Relaxed surfaces of La3TiO6 (Cmc21)

Miller indices refer to the conventional cell with roughly a = 9.5 Å, b = 11.8 Å, c = 5.8 Å. A slab's termination, or an adsorbate's site, needn't be the most stable one. Unless it was free, the lattice is the bulk crystal's, which may come from another functional.

A (100) slab with OH added as an adsorbate (1 H, 12 La, 25 O and 4 Ti atoms, net moment 1 μB), relaxed in r2SCAN with the first 26 atoms held:
42
Lattice="5.7537 0 0 -0.1046 11.7509 0 0 0 26.2411" pbc="T T F"
La 2.562 4.557 6.695
La 5.429 7.128 6.702
O 4.116 5.668 7.928
O 1.235 6.009 7.918
O 1.707 3.093 8.124
O 4.532 8.586 8.124
La 5.702 4.561 9.529
La 2.81 7.137 9.522
Ti 5.292 9.492 9.549
Ti 2.487 2.207 9.556
O 1.305 9.069 9.745
O 4.249 2.632 9.757
O 1.949 0.549 9.919
O 4.729 11.146 9.887
O 1.542 3.018 10.877
O 4.352 8.72 10.892
O 4.154 5.721 10.985
O 1.293 6.046 10.971
La 5.539 1.136 11.335
La 2.558 10.501 11.321
La 2.61 4.626 12.42
La 5.487 7.012 12.406
O 1.346 0.17 12.77
O 4.404 2.845 12.849
O 4.102 11.596 12.756
O 1.49 8.894 12.864
O 1.892 6.429 13.83
O 4.781 5.267 13.857
O 1.361 3.195 14.004
O 4.193 8.5 13.991
La 2.87 1.262 14.202
Ti 5.343 3.613 14.204
Ti 2.428 8.089 14.2
La 5.651 10.429 14.196
O 4.595 2.717 15.635
O 1.656 8.98 15.629
O 1.259 0.134 15.749
O 4.048 11.543 15.815
La 5.542 1.203 17.053
La 2.497 10.504 17.076
O 1.784 0.651 18.386
H 1.927 0.686 19.336

A (100) slab (12 La, 24 O and 4 Ti atoms), relaxed in r2SCAN with the first 26 atoms held:
40
Lattice="5.7537 0 0 -0.1046 11.7509 0 0 0 26.2411" pbc="T T F"
La 2.562 4.557 6.695
La 5.429 7.128 6.702
O 4.116 5.668 7.928
O 1.235 6.009 7.918
O 1.707 3.093 8.124
O 4.532 8.586 8.124
La 5.702 4.561 9.529
La 2.81 7.137 9.522
Ti 5.292 9.492 9.549
Ti 2.487 2.207 9.556
O 1.305 9.069 9.745
O 4.249 2.632 9.757
O 1.949 0.549 9.919
O 4.729 11.146 9.887
O 1.542 3.018 10.877
O 4.352 8.72 10.892
O 4.154 5.721 10.985
O 1.293 6.046 10.971
La 5.539 1.136 11.335
La 2.558 10.501 11.321
La 2.61 4.626 12.42
La 5.487 7.012 12.406
O 1.346 0.17 12.77
O 4.404 2.845 12.849
O 4.102 11.596 12.756
O 1.49 8.894 12.864
O 1.893 6.424 13.82
O 4.779 5.271 13.852
O 1.357 3.194 13.996
O 4.196 8.505 13.985
La 2.861 1.262 14.217
Ti 5.343 3.618 14.19
Ti 2.433 8.081 14.185
La 5.647 10.435 14.211
O 4.582 2.71 15.615
O 1.652 8.967 15.615
O 1.281 0.13 15.821
O 4.059 11.546 15.812
La 5.479 1.253 17.036
La 2.507 10.432 17.044

A (100) slab (12 La, 24 O and 4 Ti atoms), relaxed in HSE06+D4 with the first 26 atoms held:
40
Lattice="5.7537 0 0 -0.1046 11.7509 0 0 0 26.2411" pbc="T T F"
La 2.562 4.557 6.695
La 5.429 7.128 6.702
O 4.116 5.668 7.928
O 1.235 6.009 7.918
O 1.707 3.093 8.124
O 4.532 8.586 8.124
La 5.702 4.561 9.529
La 2.81 7.137 9.522
Ti 5.292 9.492 9.549
Ti 2.487 2.207 9.556
O 1.305 9.069 9.745
O 4.249 2.632 9.757
O 1.949 0.549 9.919
O 4.729 11.146 9.887
O 1.542 3.018 10.877
O 4.352 8.72 10.892
O 4.154 5.721 10.985
O 1.293 6.046 10.971
La 5.539 1.136 11.335
La 2.558 10.501 11.321
La 2.61 4.626 12.42
La 5.487 7.012 12.406
O 1.346 0.17 12.77
O 4.404 2.845 12.849
O 4.102 11.596 12.756
O 1.49 8.894 12.864
O 4.792 5.264 13.828
O 1.907 6.431 13.796
O 1.346 3.19 13.963
O 4.187 8.511 13.953
La 2.869 1.266 14.183
Ti 5.349 3.62 14.171
Ti 2.44 8.079 14.163
La 5.654 10.434 14.176
O 4.597 2.718 15.591
O 1.673 8.958 15.592
O 1.3 0.11 15.776
O 4.077 11.566 15.764
La 5.531 1.26 16.963
La 2.559 10.425 16.972
